Relaxed crystal structures

Sr5Pb3F (I4/mcm), relaxed in r2SCAN:
{"group": "I4/mcm", "cell": {"a": 8.687, "c": 16.123}, "sites": [["Sr", "4c", 0, 0, 0], ["Sr", "16l", 0.1594, 0.6594, 0.1524], ["Pb", "4a", 0, 0, 0.25], ["Pb", "8h", 0.374, 0.874, 0], ["F", "4b", 0, 0.5, 0.25]]}

Sr5Si3F (I4/mcm), relaxed in r2SCAN:
{"group": "I4/mcm", "cell": {"a": 8.091, "c": 15.66}, "sites": [["Sr", "4c", 0, 0, 0], ["Sr", "16l", 0.1678, 0.6678, 0.1502], ["Si", "4a", 0, 0, 0.25], ["Si", "8h", 0.3949, 0.8949, 0], ["F", "4b", 0, 0.5, 0.25]]}

Sr5Si2IF (I4/mcm), relaxed in r2SCAN:
{"group": "I4/mcm", "cell": {"a": 9.065, "c": 14.303}, "sites": [["Sr", "4c", 0, 0, 0], ["Sr", "16l", 0.1367, 0.6367, 0.125], ["I", "4a", 0, 0, 0.25], ["Si", "8h", 0.336, 0.836, 0], ["F", "4b", 0, 0.5, 0.25]]}

Sr5Si2BrF (I4/mcm), relaxed in r2SCAN:
{"group": "I4/mcm", "cell": {"a": 9.075, "c": 13.957}, "sites": [["Sr", "4c", 0, 0, 0], ["Sr", "16l", 0.1383, 0.6383, 0.1273], ["Br", "4a", 0, 0, 0.25], ["Si", "8h", 0.3373, 0.8373, 0], ["F", "4b", 0, 0.5, 0.25]]}

Sr5Sn2IF (I4/mcm), relaxed in r2SCAN:
{"group": "I4/mcm", "cell": {"a": 9.602, "c": 14.035}, "sites": [["Sr", "4c", 0, 0, 0], ["Sr", "16l", 0.136, 0.636, 0.132], ["I", "4a", 0, 0, 0.25], ["Sn", "8h", 0.3361, 0.8361, 0], ["F", "4b", 0, 0.5, 0.25]]}

Sr5Tl3H (I4/mcm), relaxed in r2SCAN:
{"group": "I4/mcm", "cell": {"a": 8.971, "c": 15.165}, "sites": [["Sr", "4c", 0, 0, 0], ["Sr", "16l", 0.1566, 0.6566, 0.1516], ["Tl", "4a", 0, 0, 0.25], ["Tl", "8h", 0.3695, 0.8695, 0], ["H", "4b", 0, 0.5, 0.25]]}

LiSr3NH4 (I4/mcm), relaxed in r2SCAN:
{"group": "I4/mcm", "cell": {"a": 7.134, "c": 10.635}, "sites": [["Sr", "4a", 0, 0, 0.25], ["Sr", "8h", 0.1828, 0.6828, 0], ["Li", "4b", 0, 0.5, 0.25], ["N", "4c", 0, 0, 0], ["H", "16l", 0.1363, 0.6363, 0.6531]]}

Sr5BiP2F (I4/mcm), relaxed in r2SCAN:
{"group": "I4/mcm", "cell": {"a": 8.5, "c": 14.535}, "sites": [["Sr", "4c", 0, 0, 0], ["Sr", "16l", 0.148, 0.648, 0.1316], ["Bi", "4a", 0, 0, 0.25], ["P", "8h", 0.3415, 0.8415, 0], ["F", "4b", 0, 0.5, 0.25]]}

Sr5MgP2F (I4/mcm), relaxed in r2SCAN:
{"group": "I4/mcm", "cell": {"a": 8.617, "c": 14.836}, "sites": [["Sr", "4c", 0, 0, 0], ["Sr", "16l", 0.1435, 0.6435, 0.1289], ["Mg", "4a", 0, 0, 0.25], ["P", "8h", 0.3391, 0.8391, 0], ["F", "4b", 0, 0.5, 0.25]]}

Sr5CdP2F (I4/mcm), relaxed in r2SCAN:
{"group": "I4/mcm", "cell": {"a": 8.547, "c": 14.65}, "sites": [["Sr", "4c", 0, 0, 0], ["Sr", "16l", 0.1459, 0.6459, 0.1307], ["Cd", "4a", 0, 0, 0.25], ["P", "8h", 0.3404, 0.8404, 0], ["F", "4b", 0, 0.5, 0.25]]}
